Relaxed point defects in BiSc3Te2 (Immm)

Each is one defect in a periodic cell, named by the atoms that it adds and removes. Nearby atoms may have rearranged, and its site needn't be the most stable one. Unless it was free, the lattice is the bulk crystal's, which may come from another functional.

One Sc vacancy (Bi8Sc23Te16), relaxed in r2SCAN+rVV10:
47
Lattice="-8.3437 5.9015 0 16.6875 0 0 0 0 -12.5193" pbc="T T T"
Sc 2.086 0 -10.407
Sc 6.237 0 -10.436
Sc 10.43 0 -10.435
Sc 14.622 0 -10.436
Te 10.43 2.949 -10.439
Te -2.086 2.951 -10.411
Te 2.086 2.953 -10.439
Te 6.258 2.951 -10.411
Te 0.012 0 -8.333
Te 4.16 0 -8.333
Te 8.339 0 -8.345
Te 12.521 0 -8.345
Sc 0.028 2.948 -8.314
Sc 4.144 2.948 -8.314
Sc 8.371 2.954 -8.314
Sc 12.488 2.954 -8.314
Sc 6.234 0 -6.26
Sc 10.43 0 -6.26
Sc 14.626 0 -6.26
Bi 2.086 2.85 -6.26
Bi -2.086 2.951 -6.26
Bi 6.258 2.951 -6.26
Bi 10.43 3.051 -6.26
Te 0.012 0 -4.187
Te 4.16 0 -4.187
Te 8.339 0 -4.174
Te 12.521 0 -4.174
Sc 0.028 2.948 -4.205
Sc 4.144 2.948 -4.205
Sc 8.371 2.954 -4.205
Sc 12.488 2.954 -4.205
Sc 2.086 0 -2.112
Sc 6.237 0 -2.083
Sc 10.43 0 -2.084
Sc 14.622 0 -2.083
Te 10.43 2.949 -2.08
Te -2.086 2.951 -2.108
Te 2.086 2.953 -2.08
Te 6.258 2.951 -2.108
Bi 0.017 0 0
Bi 4.155 0 0
Bi 8.339 0 0
Bi 12.521 0 0
Sc -4.153 2.949 0
Sc 8.325 2.949 0
Sc -0.019 2.953 0
Sc 4.191 2.953 0

One Te vacancy (Bi8Sc24Te15), relaxed in r2SCAN+rVV10:
47
Lattice="-8.3437 5.9015 0 16.6875 0 0 0 0 -12.5193" pbc="T T T"
Bi 4.18 0 -12.454
Bi 8.333 0 -12.5
Sc 0.03 2.94 -12.491
Sc 8.374 2.962 -12.491
Bi 12.641 0 -12.444
Bi 16.589 0 -12.429
Sc 10.458 0 -10.479
Sc 2.017 0 -10.373
Sc 6.256 0 -10.373
Te -2.073 2.882 -10.41
Te 10.466 2.929 -10.435
Te 2.123 2.972 -10.435
Te 6.271 3.02 -10.41
Sc 15.529 0 -9.477
Te 12.589 0 -8.397
Sc 0.036 2.905 -8.351
Sc 8.38 2.997 -8.351
Te 4.103 0 -8.27
Te 8.361 0 -8.338
Sc 4.175 2.945 -8.319
Sc -4.169 2.956 -8.319
Sc 1.089 0 -7.193
Sc 10.452 0 -6.291
Sc 14.604 0 -6.254
Bi 6.271 2.939 -6.261
Bi -2.073 2.963 -6.261
Sc 6.264 0 -6.216
Bi 2.097 2.844 -6.25
Bi 10.441 3.058 -6.25
Te 0.069 0 -4.212
Te 12.498 0 -4.181
Sc 8.343 2.946 -4.19
Sc -4.14 2.951 -4.181
Sc -0.001 2.955 -4.19
Sc 4.204 2.95 -4.181
Te 4.152 0 -4.134
Te 8.378 0 -4.149
Sc 6.244 0 -2.067
Sc 14.6 0 -2.127
Te 6.28 2.948 -2.074
Te -2.064 2.954 -2.074
Te 2.094 2.951 -2.088
Te 10.438 2.95 -2.088
Sc 2.081 0 -1.981
Sc 10.478 0 -2.018
Sc 12.516 2.931 -0.001
Sc 4.173 2.97 -0.001
